Relaxed crystal structures

Fe12As5 (R32), relaxed in PBE:
{"group": "R32", "cell": {"a": 6.75, "c": 16.132}, "sites": [["Fe", "3a", 0, 0, 0], ["Fe", "6c", 0, 0, 0.3825], ["Fe", "9e", 0.7629, 0, 0.5], ["Fe", "18f", 0.0236, 0.2655, 0.7524], ["As", "6c", 0, 0, 0.1438], ["As", "9d", 0.6538, 0, 0]]}

MnFe2As (Fm-3m), relaxed in PBE:
{"group": "Fm-3m", "cell": {"a": 5.698}, "sites": [["Fe", "8c", 0.25, 0.25, 0.25], ["Mn", "4b", 0.5, 0.5, 0.5], ["As", "4a", 0, 0, 0]]}

Fe3Co4As (Im-3m), relaxed in PBE:
{"group": "Im-3m", "cell": {"a": 5.731}, "sites": [["As", "2a", 0, 0, 0], ["Fe", "6b", 0, 0.5, 0.5], ["Co", "8c", 0.25, 0.25, 0.25]]}

MnFe5As3 (Amm2), relaxed in PBE:
{"group": "Amm2", "cell": {"a": 3.554, "b": 10.57, "c": 6.083}, "sites": [["Fe", "2a", 0, 0, 0.257], ["Fe", "4d", 0, 0.126, 0.8776], ["Mn", "2b", 0.5, 0, 0.5951], ["Fe", "4e", 0.5, 0.2919, 0.7044], ["As", "4d", 0, 0.333, 0.0001], ["As", "2b", 0.5, 0, 0.011]]}

Fe3GaAs (P-6m2), relaxed in PBE:
{"group": "P-6m2", "cell": {"a": 3.984, "c": 4.982}, "sites": [["Fe", "2g", 0, 0, 0.2533], ["As", "1c", "1/3", "2/3", 0], ["Fe", "1e", "2/3", "1/3", 0], ["Ga", "1f", "2/3", "1/3", 0.5]]}

Fe6SiAs2 (P-62m), relaxed in PBE:
{"group": "P-62m", "cell": {"a": 6.334, "c": 3.174}, "sites": [["Fe", "3f", 0.2643, 0, 0], ["Fe", "3g", 0.6156, 0, 0.5], ["As", "2c", "1/3", "2/3", 0], ["Si", "1b", 0, 0, 0.5]]}

Fe6GeAs2 (P-62m), relaxed in PBE:
{"group": "P-62m", "cell": {"a": 6.469, "c": 3.12}, "sites": [["Fe", "3f", 0.2786, 0, 0], ["Fe", "3g", 0.6148, 0, 0.5], ["As", "2c", "1/3", "2/3", 0], ["Ge", "1b", 0, 0, 0.5]]}
